Crystal record: MoNi2Cu (I4/mmm)

This crystal was derived from VPd2Cu (I4/mmm; itself a constructed crystal) by replacing V by Mo, then replacing Pd by Ni.

r2SCAN: meta-GGA DFT (VASP), gave the structure
PBEsol: plane-wave DFT (VASP), relaxed for itself
RPA@r2SCAN: random-phase approximation (VASP), at the r2SCAN geometry

Computing times, on virtual CPUs of a shared Intel Xeon server
Method | k-points | One run
r2SCAN (VASP) | 14×14×14 | 3.1 min on 6 CPUs
PBEsol (VASP) | 14×14×14 | 2.4 min on 1 CPU
RPA@r2SCAN (VASP) | n/a | 59 min on 16 CPUs
One run is the wall time to compute the 4-atom cell from scratch, at fixed geometry with those k-points, plus any analysis of its bands, orbitals and charges, which differs between methods. The RPA's time for a cell covers about twenty starts of its program, on the primitive cell and several k-meshes, which count as one run.

The properties listed below are for a state with no moment on Ni. The RPA's numerical error is about 5 meV per atom in a crystal with a clear gap and 15 in one without, or at times three times that, so it doesn't resolve smaller differences. Its formation energies count from magnetic elements whose own energies can be 0.1 to 0.2 eV per atom off. The Fermi velocity is from interpolated bands, which at times puts it 10 to 20% too low. The density of states is a broadened average over interpolated bands, and can be 20% or more from the value at the Fermi level itself.

The crystal is tetragonal (I4/mmm). Its primitive cell in POSCAR format:
MoNi2Cu
1.0
-1.8468 1.8468 3.4953
1.8468 -1.8468 3.4953
1.8468 1.8468 -3.4953
Mo Cu Ni
1 1 2
Direct
0 0 0
0.5 0.5 0
0.75 0.25 0.5
0.25 0.75 0.5

Formation energy (eV/atom): r2SCAN gives 0.114, PBEsol gives 0.064, RPA@r2SCAN gives 0.096
Volume per atom (Å³): r2SCAN gives 11.92, PBEsol gives 11.76
Density of states at E_F (states/eV per atom): r2SCAN gives 1.12, PBEsol gives 1.13
Mean Fermi velocity (10⁵ m/s): r2SCAN gives 2.0, PBEsol gives 2.0

It has no band gap in r2SCAN, and the states at the Fermi level are mainly Ni d and Mo d.

At 0 K, the machine-learned potential MACE-MPA-0 finds no imaginary vibration in a supercell of 32 atoms. In r2SCAN it is unstable against its elements.